Relaxed surfaces of HgSnCu2Te4 (I-42m)

Miller indices refer to the conventional cell with roughly a = 6.2 Å, c = 12.4 Å. A slab's termination, or an adsorbate's site, needn't be the most stable one. Unless it was free, the lattice is the bulk crystal's, which may come from another functional.

A (001) slab (6 Cu, 3 Hg, 3 Sn and 12 Te atoms), relaxed in r2SCAN+rVV10:
24
Lattice="6.2191 0 0 0 6.2191 0 0 0 32.7349" pbc="T T F"
Te 4.465 1.452 8.442
Cu 0 3.11 8.431
Te 1.754 4.767 8.442
Hg 0 0 10.166
Sn 3.11 3.11 10.236
Te 1.55 1.566 11.972
Te 4.669 4.653 11.972
Cu 3.11 0 13.277
Cu 0 3.11 13.304
Te 4.675 1.537 14.614
Te 1.544 4.682 14.614
Sn 0 0 16.367
Hg 3.11 3.11 16.367
Te 1.544 1.537 18.121
Te 4.675 4.682 18.121
Cu 0 3.11 19.431
Cu 3.11 0 19.457
Te 4.669 1.566 20.763
Te 1.55 4.653 20.763
Sn 3.11 3.11 22.499
Hg 0 0 22.569
Te 1.754 1.452 24.293
Cu 0 3.11 24.304
Te 4.465 4.767 24.293

A (001) slab (6 Cu, 3 Hg, 3 Sn and 12 Te atoms), relaxed in r2SCAN+rVV10 with the first 12 atoms held:
24
Lattice="6.2191 0 0 0 6.2191 0 0 0 30.9804" pbc="T T F"
Sn 0 0 11.537
Hg 3.11 3.11 11.537
Te 1.541 1.541 13.292
Te 4.678 4.678 13.292
Cu 3.11 0 14.613
Cu 0 3.11 14.613
Te 4.65 1.569 15.934
Te 1.569 4.65 15.934
Hg 0 0 17.689
Sn 3.11 3.11 17.689
Te 1.569 1.569 19.443
Te 4.65 4.65 19.443
Te 2.101 2.101 7.209
Te 4.113 4.113 7.214
Cu 6.216 3.103 8.372
Cu 3.103 6.216 8.372
Te 4.72 1.489 9.77
Te 1.489 4.72 9.77
Cu 3.099 0.009 20.774
Cu 0.009 3.099 20.774
Te 4.706 1.503 22.103
Te 1.503 4.706 22.103
Hg 4.172 4.172 23.35
Sn 6.097 6.097 24.035

A (112) slab (6 Cu, 3 Hg, 3 Sn and 12 Te atoms), relaxed in r2SCAN+rVV10 with the first 8 atoms held:
24
Lattice="7.5618 0 0 0 8.7952 0 0 0 22.4553" pbc="T T F"
Te 1.02 2.219 10.717
Te 1.02 6.576 10.717
Te 5.165 0 10.953
Te 5.141 4.398 10.986
Hg 2.447 0 11.738
Cu 6.228 2.199 11.738
Sn 2.447 4.398 11.738
Cu 6.228 6.596 11.738
Te 3.64 2.175 7.149
Te 3.64 6.62 7.149
Te 0.188 0 7.34
Te 0.292 4.398 7.303
Hg 5.187 4.398 8.034
Sn 5.063 0 8.142
Cu 1.263 2.201 8.157
Cu 1.263 6.594 8.157
Te 6.05 1.997 14.304
Te 6.05 6.798 14.304
Te 2.327 0 14.614
Te 2.535 4.398 14.608
Cu 3.597 2.136 14.695
Hg 7.293 4.398 14.694
Cu 3.597 6.659 14.695
Sn 7.333 0 15.977

A (110) slab (6 Cu, 3 Hg, 3 Sn and 12 Te atoms), relaxed in r2SCAN+rVV10 with the first 8 atoms held:
24
Lattice="7.5618 0 0 -2.447 7.155 0 0 0 25.2939" pbc="T T F"
Te 3.985 2.557 11.538
Cu 3.781 0 11.558
Cu -1.223 3.577 11.558
Te -1.02 6.135 11.577
Sn 0 0 13.756
Te -0.16 2.793 13.756
Hg 2.557 3.577 13.756
Te 2.42 6.403 13.756
Te -0.923 6.065 6.866
Te 3.907 2.613 7.09
Cu 3.454 0.217 7.725
Cu 6.027 3.817 7.725
Hg -2.227 6.998 9.067
Sn 2.578 3.563 9.31
Te -0.09 2.696 9.44
Te 2.534 6.368 9.44
Cu 3.781 0.031 15.96
Te 3.923 2.601 15.997
Cu 6.309 3.567 15.96
Te -1.041 6.15 15.963
Hg 7.076 0.347 17.63
Te -0.12 3.006 18.184
Te 2.232 6.295 18.184
Sn 2.71 3.469 18.476

A (102) slab (10 Cu, 5 Hg, 5 Sn and 20 Te atoms), relaxed in r2SCAN+rVV10:
40
Lattice="6.2191 0 0 0 17.4952 0 0 0 23.3548" pbc="T T F"
Te 1.421 4.659 7.124
Te 1.649 8.672 7.056
Te 1.61 17.25 7.137
Sn 3.291 11.007 7.23
Te 1.384 13.065 7.425
Hg 2.584 2.31 7.749
Cu 2.781 6.611 7.925
Cu 2.699 15.129 7.975
Cu 0.2 4.314 9.324
Te 4.801 6.342 9.369
Hg 0.194 8.782 9.409
Te 4.777 14.97 9.352
Sn 0.036 17.371 9.41
Te 4.818 2.295 9.547
Cu 0.07 12.886 9.612
Te 4.639 10.955 9.741
Cu 3.181 2.109 11.498
Te 1.624 4.144 11.485
Te 1.636 12.811 11.631
Te 1.636 0.072 11.724
Sn 3.23 6.441 11.677
Hg 3.164 15.189 11.677
Te 1.624 8.739 11.87
Cu 3.181 10.773 11.857
Te 4.639 1.927 13.613
Cu 0.07 17.492 13.743
Te 4.818 10.587 13.808
Hg 0.194 4.1 13.946
Sn 0.036 13.007 13.945
Te 4.801 6.541 13.986
Cu 0.2 8.569 14.03
Te 4.777 15.408 14.002
Cu 2.781 6.271 15.43
Cu 2.699 15.249 15.38
Hg 2.584 10.572 15.606
Te 1.384 17.313 15.929
Sn 3.291 1.875 16.125
Te 1.421 8.224 16.23
Te 1.61 13.128 16.218
Te 1.649 4.211 16.299

A (111) slab (10 Cu, 5 Hg, 5 Sn and 20 Te atoms), relaxed in r2SCAN+rVV10 with the first 16 atoms held:
40
Lattice="8.7952 0 0 -4.3976 13.0656 0 0 0 24.0608" pbc="T T F"
Te 2.179 4.141 10.119
Te 6.616 4.141 10.119
Sn 0 5.793 10.709
Hg 4.398 5.793 10.709
Te 0 0.905 11.319
Te 4.398 0.919 11.281
Cu 2.199 2.156 11.745
Cu 6.596 2.156 11.745
Te -2.219 9.933 12.189
Te 2.219 9.933 12.189
Hg 0 11.585 12.78
Sn 4.398 11.585 12.78
Te 0 6.711 13.352
Te 4.398 6.698 13.389
Cu -2.199 7.949 13.815
Cu 2.199 7.949 13.815
Te 0 2.291 6.996
Te 4.398 2.124 7.089
Cu 2.185 2.881 7.963
Cu 6.61 2.881 7.963
Te -2.182 11.307 8.064
Te 2.182 11.307 8.064
Hg 4.398 13.03 8.513
Sn 0 12.903 8.676
Te 0 8.088 9.161
Te 4.398 8.121 9.198
Cu -2.212 9.32 9.697
Cu 2.212 9.32 9.697
Te 2.406 2.748 14.249
Te 6.389 2.748 14.249
Hg 0 4.06 14.264
Cu 2.247 0.456 15.246
Cu 6.548 0.456 15.246
Sn 4.398 4.585 15.394
Te 0 12.276 15.529
Te 4.398 12.398 15.497
Hg 4.398 9.638 16.235
Te -2.036 8.241 16.35
Te 2.036 8.241 16.35
Sn 0 10.011 17.349

A (213) slab (10 Cu, 5 Hg, 5 Sn and 20 Te atoms), relaxed in r2SCAN+rVV10 with the first 14 atoms held:
40
Lattice="7.5618 0 0 2.5574 13.6692 0 0 0 25.6179" pbc="T T F"
Sn 5.004 7.552 10.997
Te 7.722 12.002 11.39
Cu 8.785 9.675 11.572
Te 1.02 0.536 11.744
Hg 5.004 11.797 12.148
Te 5.141 2.569 12.573
Cu 6.228 0.25 12.723
Te 1.02 4.742 12.884
Sn 2.447 2.372 13.299
Te 5.165 6.821 13.692
Cu 6.228 4.494 13.874
Te 8.582 9.024 14.046
Hg 2.447 6.616 14.45
Te 5.141 11.057 14.875
Te 6.221 11.288 7.07
Te 2.712 13.214 7.787
Te 3.609 1.633 8.326
Hg 7.198 9.281 8.465
Cu 4.154 11.317 8.532
Te 7.869 3.612 8.798
Sn 7.689 13.065 8.773
Cu 1.259 1.305 9.299
Te 3.697 5.757 9.373
Hg 5.32 3.409 9.773
Cu 1.438 5.19 10.396
Te 7.808 7.566 10.39
Te 3.575 9.957 10.545
Cu 6.265 8.676 15.096
Te 8.663 13.212 15.195
Cu 6.2 13.171 15.597
Sn 2.452 10.77 15.721
Te 2.637 1.732 16.091
Hg 7.401 1.76 16.207
Te 6.161 4.167 16.423
Cu 3.704 3.907 16.725
Te 2.52 6.021 17.228
Te 6.206 8.24 17.587
Cu 3.699 8.194 17.788
Te 2.151 10.055 18.306
Sn 7.41 5.822 18.5
